Relaxed structures from a DFT study of a Si dangling bond (backed by three N) near the interface of SiO2 on Si3N4

They can include metastable forms and reference structures, such as a clean host or a free molecule. Learned potentials proposed many of the starting structures, and made any amorphous part.

A periodic cell (H21N162O150Si194, charge -1), relaxed in HSE06:
527
Lattice="11.3 11.3 0 -11.3 11.3 0 0.0291 0.0511 25.4063" pbc="T T T"
O -5 10.144 0.144
O 6.305 10.148 0.146
Si -4.434 8.625 0.249
Si 6.866 8.628 0.245
Si -8.084 9.724 0.314
Si 3.219 9.732 0.322
O -0.804 10.589 0.334
O 10.494 10.585 0.327
O -2.288 5.902 0.36
N 1.791 6.478 0.358
N -0.583 7.872 0.44
O -2.285 17.196 0.36
N 1.794 17.769 0.357
N -0.582 19.165 0.438
Si -1.671 2.256 0.704
Si -1.666 13.549 0.704
O 5.001 5.917 0.784
N -7.107 8.364 0.817
N 4.195 8.367 0.814
O 5.004 17.217 0.794
O -0.22 2.952 0.947
N 1.68 9.272 0.892
O -0.216 14.245 0.949
N 1.677 20.564 0.881
Si 1.151 2.031 1.066
N -7.522 11.142 1.091
N 3.782 11.145 1.101
Si 1.155 13.323 1.07
Si -5.167 16.096 1.083
Si 6.134 16.091 1.089
N -3 3.101 1.306
Si 3.479 3.838 1.333
Si -5.791 10.909 1.291
Si 5.511 10.91 1.296
N -2.999 14.395 1.3
Si 3.485 15.13 1.338
Si -1.291 6.619 1.416
Si -1.289 17.912 1.417
N -5.031 12.336 1.626
N 6.271 12.337 1.633
O -8.744 13.847 1.68
O 2.56 13.842 1.68
N -6.21 14.814 1.724
N 5.095 14.81 1.732
N -4.674 7.963 1.831
N 6.63 7.96 1.824
N -2.036 12.171 1.833
N 9.263 12.174 1.828
Si -0.675 11.13 1.896
Si 10.62 11.131 1.886
N -0.097 5.513 2.01
Si 1.523 6.142 1.981
N -0.095 16.805 2.011
Si 1.526 17.428 1.98
Si -3.524 12.898 2.086
Si 7.775 12.901 2.09
N 0.677 0.885 2.214
N 0.684 12.18 2.22
N 2.712 4.967 2.342
N 2.717 16.259 2.345
N -4.186 5.284 2.433
Si -6.268 8.414 2.381
Si 5.037 8.413 2.378
N -4.185 16.582 2.427
Si 1.314 9.205 2.595
Si 1.303 20.49 2.579
Si -5.782 13.457 2.726
Si 5.518 13.452 2.741
Si -3.266 3.895 2.819
N 5.21 10.049 2.804
N -6.098 10.054 2.804
Si -3.264 15.195 2.81
N -2.153 7.112 2.898
N -0.314 9.773 2.86
Si -7.546 11.019 2.888
Si 3.764 11.021 2.907
N -2.149 18.408 2.897
N -0.317 21.072 2.851
Si -3.907 6.923 2.959
H -1.023 9.054 2.951
Si -3.905 18.223 2.955
H -1.03 20.359 2.952
N 1.474 7.548 3.087
N 1.475 18.841 3.082
N -4.227 13.849 3.416
N 7.078 13.849 3.424
Si -0.324 4.622 3.465
H 3.614 6.885 3.45
N -8.919 10.183 3.512
N 2.391 10.188 3.529
Si -0.318 15.912 3.466
H 3.624 18.179 3.47
N -6.994 12.565 3.632
N 4.312 12.564 3.644
N 0.87 3.423 3.738
N -6.899 7.482 3.689
N 4.407 7.464 3.671
N 0.876 14.716 3.742
N -1.811 15.147 3.746
Si 0.703 1.693 3.83
N -1.81 3.851 3.751
Si 0.726 12.981 3.844
Si 2.373 4.238 3.851
Si 2.383 15.524 3.858
H -1.568 1.897 4.115
H -1.55 13.196 4.116
N -0.842 1.279 4.442
N -0.828 12.574 4.444
Si -1.649 6.721 4.536
Si -1.646 18.019 4.538
N -0.144 6 4.643
N -4.482 7.382 4.579
N 6.817 7.375 4.571
N -0.14 17.294 4.645
N 2.407 5.662 4.734
Si 1.341 6.92 4.734
N 2.415 16.956 4.734
Si 1.346 18.208 4.728
N -9.344 12.437 4.897
N 1.973 12.438 4.915
N 3.42 3.517 4.99
N 3.429 14.81 5.002
N -2.87 5.56 5.108
Si 5.233 7.182 5.149
Si -9.415 10.714 5.098
Si 1.926 10.715 5.142
Si -7.781 13.157 5.104
N -2.866 16.861 5.109
Si -6.063 7.198 5.162
Si 3.548 13.141 5.153
H -3.887 13.765 5.205
H 7.415 13.767 5.233
Si -2.272 4.032 5.472
Si -2.277 15.328 5.463
N 0.333 10.413 5.677
N 0.317 21.712 5.666
N -2.042 7.78 5.843
Si -1.01 11.602 5.779
Si 10.267 11.607 5.776
N -2.039 19.084 5.84
Si -3.521 6.852 5.922
Si -3.522 18.157 5.918
Si 3.306 4.98 5.959
N 4.874 5.631 6
N -3.242 14.016 5.962
N 8.068 14.024 5.979
Si 3.311 16.272 5.963
N 4.866 16.961 6.019
N 1.844 7.692 6.217
N -8.235 10.139 6.235
N 1.857 18.992 6.21
N 3.102 10.141 6.257
N -2.382 10.678 6.265
N 8.906 10.683 6.263
H -0.463 5.037 6.376
H -5.754 10.666 6.418
H -0.462 16.309 6.377
N 5.038 8.225 6.539
N -6.243 8.273 6.55
N -1.129 4.332 6.666
N -7.127 12.831 6.68
N 4.233 12.808 6.687
N -1.137 15.611 6.661
Si -7.951 8.519 6.794
Si 3.342 8.54 6.8
Si -2.008 9.085 6.891
Si 4.592 11.003 6.878
Si -2.02 20.391 6.894
Si -7.026 11.128 6.966
N -0.57 0.853 7.308
N -0.586 12.15 7.319
N 2.284 5.165 7.37
N -4.306 6.557 7.393
Si 0.353 10.638 7.383
N 2.279 16.465 7.37
Si -5.509 16.573 7.424
Si 5.788 16.565 7.436
N -4.309 17.86 7.386
Si 0.347 21.94 7.372
Si -3.835 13.79 7.551
Si 7.472 13.812 7.577
Si 1.832 6.791 7.74
N -3.615 9.163 7.729
N 7.694 9.15 7.728
Si -3.323 10.895 7.737
Si 7.917 10.897 7.713
N -5.238 14.841 7.653
N 6.068 14.855 7.668
Si 1.832 18.085 7.739
Si -4.979 8.135 7.845
Si 6.302 8.158 7.821
N -0.553 9.281 7.948
N -4.51 12.168 7.91
N -0.541 20.584 7.942
N 6.808 12.22 7.953
N -9.671 11.507 8.131
N 1.611 11.51 8.147
Si -6.622 13.846 8.084
Si 4.679 13.813 8.066
Si -1.048 15.092 8.248
N 0.59 3.158 8.271
Si -1.038 3.808 8.252
N 3.159 7.689 8.328
N 0.581 14.456 8.271
N 3.162 18.993 8.324
Si 0.531 1.495 8.401
Si 0.523 12.79 8.411
N -2.351 2.729 8.51
N -2.38 14.018 8.507
Si 1.961 4.065 8.63
Si 1.961 15.353 8.625
N -7.09 10.842 8.692
N 4.194 10.83 8.736
N 4.897 5.539 8.839
N 4.897 16.849 8.847
N 0.581 6.946 8.936
N -8.034 14.384 8.878
N 3.271 14.383 8.871
N 0.585 18.25 8.937
N 8.867 11.152 9.148
N -2.434 11.162 9.181
Si -5.64 11.668 9.227
Si 5.622 11.654 9.226
Si 0.236 8.604 9.293
Si 0.239 19.904 9.289
Si 4.299 7.018 9.427
N 5.618 8.141 9.447
Si -8.711 10.97 9.422
Si 2.605 10.971 9.41
Si 4.296 18.317 9.437
N -5.686 8.15 9.458
Si 9.408 12.74 9.549
N -1.08 4.878 9.594
Si -1.898 12.757 9.575
N -1.079 16.158 9.59
H -6.025 16.284 9.597
H 5.247 16.268 9.598
N -6.208 13.154 9.704
N 5.091 13.156 9.717
N 1.673 9.551 9.855
N 1.691 20.849 9.858
N -0.212 1.251 9.956
N -0.228 12.573 9.969
H -1.936 16.161 10.12
H -1.87 4.73 10.204
N 1.714 4.834 10.162
Si 0.252 5.748 10.201
N 1.71 16.131 10.157
Si 0.25 17.039 10.195
N -4.84 10.649 10.295
N 6.47 10.645 10.282
Si -7.737 13.594 10.409
Si 3.559 13.591 10.402
Si 8.051 11.172 10.641
Si -3.254 11.18 10.67
N -8.893 12.291 10.661
N 2.381 12.312 10.67
Si -5.432 9.138 10.836
Si 5.864 9.143 10.816
N -0.403 8.671 10.887
N -0.393 19.981 10.883
N 3.87 6.493 11.026
N -2.869 12.874 10.973
N 8.449 12.866 10.952
N 3.861 17.795 11.03
H -2.499 18.339 11.03
H -2.505 7.022 11.055
Si 2.934 5.026 11.343
Si 2.927 16.319 11.342
Si 0.65 0.853 11.356
Si 1.167 9.215 11.449
Si 0.659 12.167 11.355
Si 1.174 20.51 11.454
N -7.631 14.774 11.705
N 3.668 14.779 11.704
N -0.125 6.248 11.843
Si -1.326 7.529 11.767
N -0.129 17.553 11.833
Si -1.324 18.838 11.757
O -4.252 8.743 11.917
O 7.041 8.739 11.906
N -6.825 9.168 11.91
N 4.476 9.169 11.902
N 8.706 10.75 12.205
N -2.595 10.757 12.224
Si -7.536 7.635 12.311
Si 3.766 7.64 12.303
N -10.35 10.673 12.265
N 0.938 10.676 12.266
N 2.04 8.02 12.393
N 2.039 19.319 12.396
Si -2.216 12.47 12.48
Si 9.082 12.46 12.46
N -0.512 1.587 12.58
N -0.518 12.894 12.589
O 2.244 5.422 12.774
O 2.235 16.722 12.773
Si 1.162 6.62 12.927
O -5.697 16.038 12.933
O 5.606 16.04 12.935
Si 1.154 17.918 12.925
Si -3.858 9.938 12.991
Si 7.436 9.937 12.972
N -5.209 11.06 13.028
N 6.09 11.063 13.018
Si -6.775 14.834 13.245
Si 4.525 14.834 13.239
N -1.687 8.163 13.319
Si -6.683 10.238 13.306
Si 4.615 10.24 13.294
N -1.684 19.464 13.31
H -1.12 8.981 13.511
O -8.031 11.117 13.511
O 3.266 11.114 13.507
H -1.133 20.295 13.494
O 8.044 12.937 13.642
O -5.892 13.541 13.587
O 5.412 13.545 13.585
N -6.641 7.054 13.75
N 4.659 7.055 13.745
O -3.259 12.939 13.662
Si -9.593 10.745 13.783
Si 1.703 10.746 13.778
Si -5.29 5.964 13.91
O -3.844 6.755 13.895
Si -4.788 12.446 13.944
Si 6.514 12.446 13.931
Si -5.291 17.267 13.904
O -3.841 18.052 13.885
Si 0.112 1.878 14.119
Si 0.114 13.182 14.123
O 1.17 3.088 14.198
O 1.17 14.394 14.202
O 0.848 6.887 14.51
Si -2.885 7.945 14.515
O 0.842 18.187 14.507
Si -2.886 19.247 14.504
O 3.592 3.729 14.605
N -3.727 9.445 14.642
N 7.575 9.447 14.627
O -10.362 11.873 14.608
O 0.942 11.877 14.609
O 3.595 15.031 14.604
O 1.509 9.435 14.674
O 1.516 20.732 14.675
N -6.446 9.548 14.892
N 4.858 9.551 14.883
O -1.052 2.139 15.187
Si -6.777 7.921 15.237
Si 4.526 7.926 15.231
O -1.049 13.443 15.193
O -5.101 5.166 15.321
O -5.1 16.468 15.315
Si 2.238 3.293 15.411
Si 1.539 8.03 15.448
O 6.407 11.837 15.449
Si 2.241 14.595 15.411
Si 1.535 19.326 15.448
O -4.903 11.834 15.46
Si -5.009 10.196 15.618
Si 6.295 10.2 15.605
O 3.058 7.644 15.822
O 3.054 18.936 15.823
O -2.189 19.065 15.95
O -2.188 7.768 15.961
O -8.881 13.182 16.245
O 2.421 13.185 16.247
O -5.668 7.402 16.329
O 5.635 7.404 16.323
O 1.532 4.371 16.45
O 1.535 15.674 16.452
Si -4.966 5.975 16.708
Si -4.965 17.276 16.702
Si -1.055 1.984 16.785
O -0.795 5.802 16.832
Si -1.054 13.286 16.791
O -0.794 17.103 16.829
O 0.834 8.243 16.879
O 0.831 19.544 16.877
Si -1.999 6.797 17.234
O -5.138 9.972 17.233
O 6.169 9.976 17.222
O -2.541 12.848 17.169
O 8.759 12.845 17.166
Si -2 18.098 17.225
O 0.092 0.967 17.27
O -3.475 6.106 17.333
O 0.093 12.269 17.275
O -3.474 17.405 17.327
Si 0.212 4.668 17.388
Si -9.603 12.2 17.37
Si 1.698 12.201 17.37
Si 0.214 15.97 17.389
O -0.72 3.369 17.504
O -9.327 10.579 17.487
O 1.971 10.58 17.487
O -0.719 14.671 17.511
O -5.819 16.428 17.738
O 5.482 16.428 17.746
Si 1.225 9.254 18.096
Si 1.226 20.553 18.096
O -6.606 14.097 18.386
O 4.699 14.095 18.388
Si -5.455 10.772 18.611
Si 5.849 10.771 18.602
Si -3.317 13.089 18.551
Si 7.985 13.088 18.55
O -4.015 14.551 18.596
O 7.29 14.551 18.597
O -1.64 18.817 18.647
O -1.638 7.514 18.657
O -0.201 9.694 18.735
O -4.454 12.002 18.71
O 6.848 12.002 18.709
O -9.025 12.872 18.729
O 2.278 12.871 18.73
Si -5.487 15.216 18.735
Si 5.816 15.213 18.739
O -0.198 20.995 18.734
O -6.907 11.466 18.759
O 4.395 11.465 18.753
O 0.59 5.079 18.89
O 0.591 16.383 18.89
Si -7.463 12.944 19.134
Si 3.841 12.941 19.133
O 2.1 8.406 19.195
O 2.103 19.702 19.191
Si -1.317 8.844 19.547
Si -1.317 20.144 19.541
O -2.245 12.797 19.714
O 9.059 12.794 19.712
O -2.734 9.574 19.779
O 8.568 9.577 19.773
O -5.257 9.838 19.926
O 6.045 9.835 19.917
O 3.837 6.571 20.215
O -5.552 15.935 20.172
O 5.753 15.93 20.178
O 3.84 17.864 20.212
Si 0.738 4.966 20.49
Si 2.503 7.474 20.479
Si 0.741 16.263 20.49
Si 2.507 18.769 20.475
O 1.845 3.811 20.722
O -7.378 13.405 20.678
O 3.926 13.401 20.677
O 1.847 15.107 20.719
O 1.311 6.438 20.908
Si -3.927 9.839 20.857
Si 7.373 9.839 20.85
O 1.315 17.735 20.909
O -0.695 20.041 21.049
Si 4.842 5.617 21.08
O -0.693 8.745 21.054
Si 4.843 16.912 21.082
Si -2.327 12.285 21.245
Si 8.974 12.283 21.244
O -0.645 4.54 21.279
O -0.641 15.838 21.28
Si 3.135 3.243 21.51
O -3.632 11.321 21.495
O 7.668 11.321 21.491
Si 3.136 14.537 21.509
O -1.061 11.356 21.611
O 10.239 11.352 21.613
O 2.865 8.452 21.729
O 2.871 19.748 21.723
O -2.331 2.4 22.033
O 3.999 4.54 21.955
O -5.509 6.534 21.982
O 5.794 6.535 21.98
O -4.037 8.707 22.009
O 7.266 8.707 22.003
O -2.331 13.701 22.035
O 3.999 15.836 21.955
Si -0.463 9.953 22.143
Si -0.463 21.247 22.14
O 1.114 10.259 22.374
O 1.115 21.551 22.369
Si -1.257 3.55 22.454
Si -1.254 14.849 22.455
O -8.64 13.768 22.819
O 2.659 13.761 22.816
Si -4.493 7.402 22.881
Si 6.809 7.404 22.878
O -0.012 2.69 22.995
Si -9.117 9.196 22.971
Si 2.182 9.205 22.977
O -0.011 13.987 22.997
O -3.215 6.484 23.28
O -3.213 17.786 23.28
O -1.173 9.462 23.504
O -1.167 20.753 23.501
Si 1.406 2.949 23.686
O -1.976 4.332 23.679
Si 1.408 14.241 23.688
O -1.974 15.633 23.678
O 1.449 4.627 23.753
O 1.269 8.151 23.808
O 1.456 15.918 23.755
O 1.273 19.438 23.801
O 3.669 6.547 24.015
O 3.674 17.841 24.019
O -8.086 9.82 24.066
O 3.213 9.829 24.072
Si -2.969 5.362 24.438
N -5.191 7.786 24.396
N 6.107 7.79 24.391
Si -2.967 16.662 24.436
Si 2.533 5.511 24.594
Si 2.54 16.801 24.596
H -1.762 13.126 24.735
H 9.535 13.135 24.734
O 1.497 1.896 24.912
O 1.499 13.189 24.914
O -4.375 4.761 25.023
O -4.373 16.061 25.019
Si -6.593 7.161 25.143
Si 4.704 7.167 25.138
Si -1.343 9.271 25.097
Si -1.343 20.564 25.093
O 3.343 4.24 25.192
O 3.353 15.534 25.195
O 8.438 8.881 25.345
Si 1.074 7.999 25.402
O -2.863 8.886 25.353
Si 1.073 19.286 25.393
